SrCaAsBr (P4/mmm)

This crystal was modelled from SrCdAsI (Pmm2; itself a randomly generated crystal) by replacing I by Br, then replacing Cd by Ca.

Method
PBEsol: plane-wave DFT (VASP), gave the structure
HSE06: hybrid DFT (VASP), at the PBEsol geometry
PET-MAD-S 1.6: machine-learned potential, relaxed for itself
r2SCAN: meta-GGA DFT (GPAW), relaxed for itself

Computing times, on virtual CPUs of a shared server
Method | k-points | One run
PBEsol (VASP) | 7×5×7 | not given
r2SCAN (GPAW) | 7×5×7 | 3.4 min on 2 CPUs
HSE06 (VASP) | 4×3×4 | not given
PET-MAD-S 1.6 | n/a | under 1 s on 1 CPU
One run is the wall time to compute the 4-atom cell from scratch, at fixed geometry with those k-points, plus any analysis of its bands, orbitals and charges, which differs between methods.

An atom moved by 1.0 Å as the cell relaxed, so its bonds may not be those that it was built with. The formation energy's elemental references include the Br2 molecule.

Structure
The crystal is tetragonal (P4/mmm). Its primitive cell in extended XYZ format, in Å:
4
Lattice="4.3304 0 0 0 6.0665 0 0 0 4.3304" pbc="T T T"
As 0 3.033 2.421
Sr 0 0 2.421
Ca 2.165 3.033 0.256
Br 2.165 0 0.256

Sr has 2 As at 3.03 and 4 Br at 3.06 Å; Ca has 4 As at 3.06 and 2 Br at 3.03 Å.

Stability
At 0 K, PBEsol finds no imaginary vibration at the zone centre.

Properties
Band gap (eV): PBEsol gives 0.00, HSE06 gives 0.41, r2SCAN gives 0.18
Formation energy (eV/atom): PBEsol gives −1.543, PET-MAD-S 1.6 gives −1.785, r2SCAN gives −1.770
Volume per atom (Å³): PBEsol gives 28.44, PET-MAD-S 1.6 gives 29.41, r2SCAN gives 29.59
Bulk modulus (GPa): PBEsol gives 41, PET-MAD-S 1.6 gives 40
Highest TO phonon at Γ (cm⁻¹): PBEsol gives 174, PET-MAD-S 1.6 gives 182

It has no band gap in PBEsol. mBJ in the program VASP has no result, as it failed a test of convergence.